Relaxed crystal structures

Sr2LuNbO6 (P21/c), relaxed in HSE06:
{"group": "P2_1/n", "cell": {"a": 5.765, "b": 5.827, "c": 8.179, "beta": 90.16}, "sites": [["Sr", "4e", 0.5074, 0.5331, 0.2502], ["Lu", "2c", 0, 0.5, 0], ["Nb", "2b", 0.5, 0, 0], ["O", "4e", 0.2273, 0.2011, 0.9617], ["O", "4e", 0.3008, 0.7266, 0.9589], ["O", "4e", 0.4248, 0.9797, 0.2364]]}

TlLa2NbO6 (C2/m), relaxed in HSE06:
{"group": "C2/m", "cell": {"a": 12.896, "b": 5.808, "c": 8.956, "beta": 106.1}, "sites": [["Tl", "4i", 0.1178, 0, 0.4817], ["La", "4i", 0.1295, 0, 0.9305], ["La", "4i", 0.4133, 0, 0.7954], ["Nb", "4i", 0.338, 0, 0.2914], ["O", "4g", 0, 0.2525, 0], ["O", "4i", 0.3275, 0, 0.4913], ["O", "8j", 0.0535, 0.2749, 0.7162], ["O", "8j", 0.2359, 0.2294, 0.1677]]}

LiLu2NbO6 (R3), relaxed in HSE06:
{"group": "R3", "cell": {"a": 5.471, "c": 14.643}, "sites": [["Li", "3a", 0, 0, 0.135], ["Nb", "3a", 0, 0, 0.3289], ["Lu", "3a", 0, 0, 0.6148], ["Lu", "3a", 0, 0, 0.8315], ["O", "9b", 0.2918, 0.0142, 0.2321], ["O", "9b", 0.9357, 0.6686, 0.7229]]}

LiLu2NbO6 (Pmn21), relaxed in HSE06:
{"group": "Pmn2_1", "cell": {"a": 9.133, "b": 5.401, "c": 5.192}, "sites": [["Li", "2a", 0, 0.1101, 0.6], ["Nb", "2a", 0, 0.7428, 0.0374], ["Lu", "4b", 0.3016, 0.7507, 0.5454], ["O", "2a", 0, 0.0618, 0.2365], ["O", "2a", 0, 0.4334, 0.8454], ["O", "4b", 0.1466, 0.9221, 0.8041], ["O", "4b", 0.1611, 0.6081, 0.2382]]}

Pb2LuNbO6 (R3), relaxed in HSE06:
{"group": "R3", "cell": {"a": 5.87, "c": 14.535}, "sites": [["Pb", "3a", 0, 0, 0.285], ["Pb", "3a", 0, 0, 0.7766], ["Lu", "3a", 0, 0, 0.0076], ["Nb", "3a", 0, 0, 0.5058], ["O", "9b", 0.5323, 0.9947, 0.2363], ["O", "9b", 0.4649, 0.0341, 0.7437]]}

NaLu2NbO6 (R3), relaxed in HSE06:
{"group": "R3", "cell": {"a": 5.518, "c": 14.81}, "sites": [["Na", "3a", 0, 0, 0.122], ["Nb", "3a", 0, 0, 0.3417], ["Lu", "3a", 0, 0, 0.6323], ["Lu", "3a", 0, 0, 0.8481], ["O", "9b", 0.3014, 0.0209, 0.2521], ["O", "9b", 0.9191, 0.668, 0.7391]]}

Lu2AgNbO6 (R3), relaxed in HSE06:
{"group": "R3", "cell": {"a": 5.53, "c": 14.977}, "sites": [["Ag", "3a", 0, 0, 0.122], ["Nb", "3a", 0, 0, 0.3517], ["Lu", "3a", 0, 0, 0.6455], ["Lu", "3a", 0, 0, 0.8596], ["O", "9b", 0.3053, 0.0233, 0.2663], ["O", "9b", 0.9126, 0.6681, 0.751]]}

NaLu2NbO6 (P21), relaxed in HSE06:
{"group": "P2_1", "cell": {"a": 5.448, "b": 5.636, "c": 8.096, "beta": 90.35}, "sites": [["Na", "2a", 0.2566, 0.47, 0.4995], ["Lu", "2a", 0.265, 0.5579, -0.0002], ["Lu", "2a", 0.7535, 0.4997, 0.7435], ["Nb", "2a", 0.2365, -0.0072, 0.7465], ["O", "2a", 0.9268, 0.1451, 0.7294], ["O", "2a", 0.5361, 0.7984, 0.8317], ["O", "2a", 0.1032, 0.6739, 0.7216], ["O", "2a", 0.4346, 0.2709, 0.829], ["O", "2a", 0.1228, 0.9382, 0.9973], ["O", "2a", 0.3258, 0.0354, 0.5232]]}

NaLu2NbO6 (Pc), relaxed in HSE06:
{"group": "Pn", "cell": {"a": 5.472, "b": 5.762, "c": 7.909, "beta": 90.35}, "sites": [["Na", "2a", 0.49, 0.2283, 0.75], ["Lu", "2a", 0.5232, 0.3265, 0.2472], ["Lu", "2a", 0, 0.2309, -0.0035], ["Nb", "2a", 0.4972, 0.7583, -0.0032], ["O", "2a", 0.1929, 0.9195, 0.9267], ["O", "2a", 0.7619, 0.5378, 0.0485], ["O", "2a", 0.2856, 0.4817, 0.9316], ["O", "2a", 0.6498, 0.054, 0.0622], ["O", "2a", 0.4003, 0.7, 0.2308], ["O", "2a", 0.6388, 0.785, 0.762]]}

LiLu2NbO6 (P21), relaxed in HSE06:
{"group": "P2_1", "cell": {"a": 5.366, "b": 5.641, "c": 7.963, "beta": 90.09}, "sites": [["Li", "2a", 0.2885, 0.45, 0.4999], ["Lu", "2a", 0.2729, 0.5036, -0.0032], ["Lu", "2a", 0.7627, 0.553, 0.7383], ["Nb", "2a", 0.2401, 1.0665, 0.7413], ["O", "2a", 0.929, -0.0807, 0.7067], ["O", "2a", 0.4401, 0.7982, 0.8246], ["O", "2a", 0.1194, 0.3958, 0.7126], ["O", "2a", 0.5414, 0.2681, 0.838], ["O", "2a", 0.1177, 1.1273, 0.9951], ["O", "2a", 0.3701, 0.0736, 0.5206]]}

LiLu2NbO6 (P-1), relaxed in HSE06:
{"group": "P-1", "cell": {"a": 5.496, "b": 5.676, "c": 7.923, "alpha": 95.02, "beta": 90.09, "gamma": 90.95}, "sites": [["Li", "2i", 0.2749, 0.3433, 0.4841], ["Lu", "2i", 0.2555, 0.3143, -0.0303], ["Lu", "2i", 0.7482, 0.2094, 0.7303], ["Nb", "2i", 0.2327, 0.7363, 0.7385], ["O", "2i", 0.9291, 0.8661, 0.6946], ["O", "2i", 0.526, 0.5253, 0.8237], ["O", "2i", 0.0934, 0.4068, 0.7082], ["O", "2i", 0.4215, 0.0167, 0.8197], ["O", "2i", 0.1353, 0.7177, 0.9953], ["O", "2i", 0.3695, 0.7147, 0.5198]]}
